Relaxed surfaces of MoGe2 (I4/mmm)

Miller indices refer to the conventional cell with roughly a = 3.3 Å, c = 8.2 Å. A slab's termination, or an adsorbate's site, needn't be the most stable one. Unless it was free, the lattice is the bulk crystal's, which may come from another functional.

A (001) slab (4 Ge and 2 Mo atoms), relaxed in RPBE:
6
Lattice="3.3555 0 0 0 3.3555 0 0 0 21.442" pbc="T T F"
Ge 0 0 7.299
Mo 1.678 1.678 8.695
Ge 0 0 9.981
Ge 1.678 1.678 11.46
Mo 0 0 12.747
Ge 1.678 1.678 14.143

A (001) slab with H added as an adsorbate (16 Ge, 1 H and 8 Mo atoms), relaxed in RPBE with the first 12 atoms held:
25
Lattice="6.711 0 0 0 6.711 0 0 0 21.442" pbc="T T F"
Ge 0 0 6.049
Ge 3.356 0 6.049
Ge 0 3.356 6.049
Ge 3.356 3.356 6.049
Mo 1.678 1.678 7.445
Mo 5.033 1.678 7.445
Mo 1.678 5.033 7.445
Mo 5.033 5.033 7.445
Ge 0 0 8.731
Ge 3.356 0 8.731
Ge 0 3.356 8.731
Ge 3.356 3.356 8.731
Ge 1.678 1.678 10.171
Ge 5.033 1.678 10.246
Ge 1.678 5.033 10.246
Ge 5.033 5.033 10.199
Mo 0.012 0.012 11.507
Mo 3.343 0.012 11.507
Mo 0.012 3.343 11.507
Mo 3.343 3.343 11.507
Ge 5.033 5.033 12.835
Ge 1.678 1.678 12.912
Ge 5.033 1.678 12.974
Ge 1.678 5.033 12.974
H 1.678 1.678 14.479

A (001) slab with H added as an adsorbate (16 Ge, 1 H and 8 Mo atoms), relaxed in RPBE with the first 12 atoms held:
25
Lattice="6.711 0 0 0 6.711 0 0 0 21.442" pbc="T T F"
Ge 0 0 6.049
Ge 3.356 0 6.049
Ge 0 3.356 6.049
Ge 3.356 3.356 6.049
Mo 1.678 1.678 7.445
Mo 5.033 1.678 7.445
Mo 1.678 5.033 7.445
Mo 5.033 5.033 7.445
Ge 0 0 8.731
Ge 3.356 0 8.731
Ge 0 3.356 8.731
Ge 3.356 3.356 8.731
Ge 1.668 1.668 10.231
Ge 5.043 1.668 10.231
Ge 1.668 5.043 10.231
Ge 5.043 5.043 10.231
Mo 3.356 3.356 11.411
Mo 0 0 11.522
Mo 3.356 0 11.591
Mo 0 3.356 11.591
Ge 1.689 1.689 12.924
Ge 5.022 1.689 12.924
Ge 1.689 5.022 12.924
Ge 5.022 5.022 12.924
H 0 0 13.284

A (001) slab with S added as an adsorbate (16 Ge, 8 Mo and 1 S atoms), relaxed in RPBE with the first 12 atoms held:
25
Lattice="6.711 0 0 0 6.711 0 0 0 21.442" pbc="T T F"
Ge 0 0 6.049
Ge 3.356 0 6.049
Ge 0 3.356 6.049
Ge 3.356 3.356 6.049
Mo 1.678 1.678 7.445
Mo 5.033 1.678 7.445
Mo 1.678 5.033 7.445
Mo 5.033 5.033 7.445
Ge 0 0 8.731
Ge 3.356 0 8.731
Ge 0 3.356 8.731
Ge 3.356 3.356 8.731
Ge 1.683 1.683 10.229
Ge 5.029 1.682 10.229
Ge 1.682 5.029 10.229
Ge 5.029 5.029 10.23
Mo 3.356 3.356 11.396
Mo 0.001 0.001 11.476
Mo 3.356 0.002 11.63
Mo 0.002 3.356 11.63
Ge 5.075 1.638 12.949
Ge 1.638 5.075 12.949
Ge 5.071 5.071 12.947
Ge 1.633 1.633 12.952
S 0.004 0.004 14.067
